Relaxed structures from a DFT study of O3 adsorbed on Ru(0001), with a quarter layer of O in hcp hollows (2×2)

They can include metastable forms and reference structures, such as a clean host or a free molecule. Learned potentials proposed many of the starting structures, and made any amorphous part.

A slab (O7Ru64), relaxed in r2SCAN+rVV10 with the first 32 atoms held:
71
Lattice="10.788 0 0 -5.394 9.3427 0 0 0 24" pbc="T T F"
Ru 0 1.557 5
Ru 2.697 1.557 5
Ru 5.394 1.557 5
Ru 8.091 1.557 5
Ru -1.349 3.893 5
Ru 1.349 3.893 5
Ru 4.045 3.893 5
Ru 6.743 3.893 5
Ru -2.697 6.229 5
Ru 0 6.229 5
Ru 2.697 6.229 5
Ru 5.394 6.229 5
Ru -4.045 8.564 5
Ru -1.349 8.564 5
Ru 1.349 8.564 5
Ru 4.045 8.564 5
Ru 1.349 0.779 7.126
Ru 4.045 0.779 7.126
Ru 6.743 0.779 7.126
Ru 9.44 0.779 7.126
Ru 0 3.114 7.126
Ru 2.697 3.114 7.126
Ru 5.394 3.114 7.126
Ru 8.091 3.114 7.126
Ru -1.349 5.45 7.126
Ru 1.349 5.45 7.126
Ru 4.045 5.45 7.126
Ru 6.743 5.45 7.126
Ru -2.697 7.786 7.126
Ru 0 7.786 7.126
Ru 2.697 7.786 7.126
Ru 5.394 7.786 7.126
Ru -0.007 1.57 9.23
Ru 5.399 1.555 9.22
Ru 1.326 3.906 9.232
Ru -2.69 6.225 9.212
Ru 2.683 6.229 9.231
Ru 4.021 8.579 9.246
Ru 2.716 1.538 9.276
Ru 8.103 1.541 9.261
Ru -1.32 3.896 9.268
Ru 4.072 3.887 9.276
Ru 6.72 3.907 9.265
Ru 0.012 6.203 9.268
Ru 5.408 6.214 9.258
Ru -4.025 8.56 9.259
Ru -1.372 8.577 9.265
Ru 1.369 8.562 9.261
Ru 6.775 0.761 11.324
Ru 2.719 3.102 11.334
Ru 8.114 3.112 11.269
Ru -1.305 5.426 11.335
Ru 0.014 7.767 11.269
Ru 5.387 7.79 11.296
Ru 1.44 0.714 11.351
Ru 3.968 0.738 11.358
Ru 9.356 0.748 11.417
Ru -0.032 3.159 11.404
Ru 5.391 3.203 11.358
Ru 4.148 5.404 11.35
Ru 6.675 5.394 11.355
Ru 1.294 5.457 11.405
Ru -2.681 7.873 11.356
Ru 2.683 7.875 11.418
O 0.053 1.5 12.502
O 5.382 1.565 12.5
O -2.7 6.23 12.495
O 2.774 6.213 12.503
O 1.411 3.858 12.596
O 3.624 8.808 13.022
O 4.861 8.096 13.176

A slab (O7Ru64), relaxed in rev-vdW-DF2 with the first 32 atoms held:
71
Lattice="10.8452 0 0 -5.4226 9.3922 0 0 0 24.1272" pbc="T T F"
Ru 0 1.565 5.027
Ru 2.711 1.565 5.027
Ru 5.423 1.565 5.027
Ru 8.134 1.565 5.027
Ru -1.356 3.914 5.027
Ru 1.356 3.914 5.027
Ru 4.066 3.914 5.027
Ru 6.779 3.914 5.027
Ru -2.711 6.262 5.027
Ru 0 6.262 5.027
Ru 2.711 6.262 5.027
Ru 5.423 6.262 5.027
Ru -4.066 8.609 5.027
Ru -1.356 8.609 5.027
Ru 1.356 8.609 5.027
Ru 4.066 8.609 5.027
Ru 1.356 0.783 7.164
Ru 4.066 0.783 7.164
Ru 6.779 0.783 7.164
Ru 9.49 0.783 7.164
Ru 0 3.131 7.164
Ru 2.711 3.131 7.164
Ru 5.423 3.131 7.164
Ru 8.134 3.131 7.164
Ru -1.356 5.479 7.164
Ru 1.356 5.479 7.164
Ru 4.066 5.479 7.164
Ru 6.779 5.479 7.164
Ru -2.711 7.827 7.164
Ru 0 7.827 7.164
Ru 2.711 7.827 7.164
Ru 5.423 7.827 7.164
Ru 8.138 1.539 9.317
Ru -0.003 1.568 9.266
Ru 2.719 1.551 9.31
Ru 5.439 1.571 9.26
Ru -1.324 3.925 9.319
Ru 1.334 3.925 9.317
Ru 4.095 3.919 9.318
Ru 6.756 3.926 9.318
Ru -2.707 6.247 9.265
Ru 0.005 6.234 9.316
Ru 2.72 6.259 9.259
Ru 5.43 6.251 9.305
Ru -4.071 8.598 9.328
Ru -1.369 8.619 9.307
Ru 1.382 8.62 9.317
Ru 4.061 8.613 9.301
Ru 8.136 3.132 11.329
Ru 2.712 3.159 11.333
Ru 0.024 7.814 11.329
Ru 1.464 0.745 11.442
Ru 3.995 0.74 11.439
Ru 6.855 0.739 11.412
Ru 9.413 0.754 11.405
Ru 0.006 3.21 11.418
Ru 5.422 3.207 11.414
Ru -1.275 5.44 11.418
Ru 1.273 5.431 11.417
Ru 4.149 5.413 11.408
Ru 6.714 5.428 11.412
Ru -2.687 7.933 11.441
Ru 2.696 7.918 11.406
Ru 5.425 7.831 11.479
O 2.72 6.258 12.533
O -0.039 1.583 12.558
O 5.479 1.588 12.571
O -2.704 6.211 12.557
O 2.738 0.006 12.857
O 5.354 7.816 13.378
O 5.893 8.473 14.323

A slab (O7Ru64), relaxed in vdW-DF2 with the first 32 atoms held:
71
Lattice="11.1785 0 0 -5.5893 9.6809 0 0 0 24.8688" pbc="T T F"
Ru 0 1.613 5.181
Ru 2.795 1.613 5.181
Ru 5.589 1.613 5.181
Ru 8.384 1.613 5.181
Ru -1.398 4.034 5.181
Ru 1.398 4.034 5.181
Ru 4.191 4.034 5.181
Ru 6.987 4.034 5.181
Ru -2.795 6.455 5.181
Ru 0 6.455 5.181
Ru 2.795 6.455 5.181
Ru 5.589 6.455 5.181
Ru -4.191 8.874 5.181
Ru -1.398 8.874 5.181
Ru 1.398 8.874 5.181
Ru 4.191 8.874 5.181
Ru 1.398 0.807 7.384
Ru 4.191 0.807 7.384
Ru 6.987 0.807 7.384
Ru 9.782 0.807 7.384
Ru 0 3.227 7.384
Ru 2.795 3.227 7.384
Ru 5.589 3.227 7.384
Ru 8.384 3.227 7.384
Ru -1.398 5.647 7.384
Ru 1.398 5.647 7.384
Ru 4.191 5.647 7.384
Ru 6.987 5.647 7.384
Ru -2.795 8.068 7.384
Ru 0 8.068 7.384
Ru 2.795 8.068 7.384
Ru 5.589 8.068 7.384
Ru -0.005 1.615 9.544
Ru 5.608 1.619 9.537
Ru -2.79 6.438 9.543
Ru 2.803 6.452 9.534
Ru 2.804 1.596 9.596
Ru 8.389 1.579 9.604
Ru -1.36 4.048 9.605
Ru 1.372 4.047 9.605
Ru 4.225 4.041 9.607
Ru 6.959 4.05 9.606
Ru 0.006 6.42 9.605
Ru 5.6 6.444 9.601
Ru -4.194 8.861 9.611
Ru -1.412 8.885 9.592
Ru 1.428 8.887 9.606
Ru 4.185 8.878 9.587
Ru 8.388 3.226 11.665
Ru 2.793 3.255 11.673
Ru 0.026 8.052 11.668
Ru 1.52 0.763 11.797
Ru 4.113 0.758 11.793
Ru 7.077 0.754 11.765
Ru 9.693 0.771 11.758
Ru 0.007 3.321 11.769
Ru 5.589 3.313 11.767
Ru -1.302 5.599 11.771
Ru 1.301 5.59 11.771
Ru 4.289 5.566 11.764
Ru 6.911 5.582 11.768
Ru 5.588 8.066 11.833
Ru -2.767 8.185 11.794
Ru 2.777 8.175 11.759
O -0.046 1.639 12.896
O 5.656 1.638 12.919
O -2.784 6.392 12.897
O 2.803 6.449 12.869
O 2.825 0.003 13.237
O 5.517 7.988 13.783
O 5.981 8.792 14.695

A slab (O7Ru64), relaxed in rev-vdW-DF2 with the first 32 atoms held:
71
Lattice="10.8452 0 0 -5.4226 9.3922 0 0 0 24.1272" pbc="T T F"
Ru 0 1.565 5.027
Ru 2.711 1.565 5.027
Ru 5.423 1.565 5.027
Ru 8.134 1.565 5.027
Ru -1.356 3.914 5.027
Ru 1.356 3.914 5.027
Ru 4.066 3.914 5.027
Ru 6.779 3.914 5.027
Ru -2.711 6.262 5.027
Ru 0 6.262 5.027
Ru 2.711 6.262 5.027
Ru 5.423 6.262 5.027
Ru -4.066 8.609 5.027
Ru -1.356 8.609 5.027
Ru 1.356 8.609 5.027
Ru 4.066 8.609 5.027
Ru 1.356 0.783 7.164
Ru 4.066 0.783 7.164
Ru 6.779 0.783 7.164
Ru 9.49 0.783 7.164
Ru 0 3.131 7.164
Ru 2.711 3.131 7.164
Ru 5.423 3.131 7.164
Ru 8.134 3.131 7.164
Ru -1.356 5.479 7.164
Ru 1.356 5.479 7.164
Ru 4.066 5.479 7.164
Ru 6.779 5.479 7.164
Ru -2.711 7.827 7.164
Ru 0 7.827 7.164
Ru 2.711 7.827 7.164
Ru 5.423 7.827 7.164
Ru 2.721 1.543 9.313
Ru 8.145 1.548 9.307
Ru -0.001 1.566 9.271
Ru 5.415 1.564 9.277
Ru -1.336 3.895 9.307
Ru 1.333 3.925 9.293
Ru 4.085 3.922 9.307
Ru 6.755 3.926 9.309
Ru 0.017 6.249 9.321
Ru 5.432 6.239 9.31
Ru -2.709 6.268 9.283
Ru 2.708 6.266 9.271
Ru -4.036 8.605 9.319
Ru -1.379 8.623 9.284
Ru 1.375 8.614 9.32
Ru 4.045 8.622 9.314
Ru 8.136 3.128 11.324
Ru 5.443 7.825 11.329
Ru 1.404 0.736 11.395
Ru 9.415 0.727 11.417
Ru 6.879 0.761 11.412
Ru 2.716 3.122 11.366
Ru 5.43 3.221 11.408
Ru -1.325 5.423 11.383
Ru 4.162 5.445 11.409
Ru 6.703 5.43 11.413
Ru 0.028 7.814 11.398
Ru 2.704 7.92 11.415
Ru 4.017 0.786 11.466
Ru 0.002 3.216 11.475
Ru 1.277 5.456 11.469
Ru -2.745 7.868 11.471
O -0.009 1.491 12.558
O 5.504 1.632 12.579
O -2.734 6.162 12.592
O 2.781 6.302 12.55
O -1.27 8.566 12.666
O 0.945 4.153 13.1
O 2.204 3.435 13.248

A slab (O7Ru64), relaxed in vdW-DF2 with the first 32 atoms held:
71
Lattice="11.1785 0 0 -5.5893 9.6809 0 0 0 24.8688" pbc="T T F"
Ru 0 1.613 5.181
Ru 2.795 1.613 5.181
Ru 5.589 1.613 5.181
Ru 8.384 1.613 5.181
Ru -1.398 4.034 5.181
Ru 1.398 4.034 5.181
Ru 4.191 4.034 5.181
Ru 6.987 4.034 5.181
Ru -2.795 6.455 5.181
Ru 0 6.455 5.181
Ru 2.795 6.455 5.181
Ru 5.589 6.455 5.181
Ru -4.191 8.874 5.181
Ru -1.398 8.874 5.181
Ru 1.398 8.874 5.181
Ru 4.191 8.874 5.181
Ru 1.398 0.807 7.384
Ru 4.191 0.807 7.384
Ru 6.987 0.807 7.384
Ru 9.782 0.807 7.384
Ru 0 3.227 7.384
Ru 2.795 3.227 7.384
Ru 5.589 3.227 7.384
Ru 8.384 3.227 7.384
Ru -1.398 5.647 7.384
Ru 1.398 5.647 7.384
Ru 4.191 5.647 7.384
Ru 6.987 5.647 7.384
Ru -2.795 8.068 7.384
Ru 0 8.068 7.384
Ru 2.795 8.068 7.384
Ru 5.589 8.068 7.384
Ru 0.012 1.599 9.545
Ru 5.582 1.614 9.545
Ru -2.81 6.471 9.543
Ru 2.805 6.462 9.547
Ru 2.799 1.618 9.604
Ru 8.399 1.589 9.594
Ru -1.381 4.027 9.585
Ru 1.408 4.029 9.577
Ru 4.185 4.036 9.6
Ru 6.965 4.047 9.594
Ru 0 6.444 9.594
Ru 5.591 6.421 9.597
Ru -4.155 8.882 9.609
Ru -1.422 8.88 9.57
Ru 1.427 8.876 9.61
Ru 4.165 8.886 9.601
Ru 8.367 3.209 11.662
Ru 5.619 8.063 11.667
Ru 9.701 0.746 11.767
Ru 1.449 0.757 11.755
Ru 4.145 0.783 11.793
Ru 7.118 0.771 11.762
Ru -0.006 3.334 11.78
Ru 5.621 3.346 11.752
Ru -1.318 5.556 11.794
Ru 1.28 5.62 11.78
Ru 4.295 5.622 11.769
Ru 6.913 5.593 11.753
Ru -2.834 8.111 11.824
Ru 0.038 8.06 11.75
Ru 2.784 8.163 11.767
Ru 2.838 3.193 11.935
O -0.011 1.553 12.899
O 5.691 1.678 12.891
O -2.866 6.376 12.948
O 2.848 6.489 12.893
O -1.288 8.812 13.025
O -0.007 4.832 13.226
O 2.845 3.274 13.67
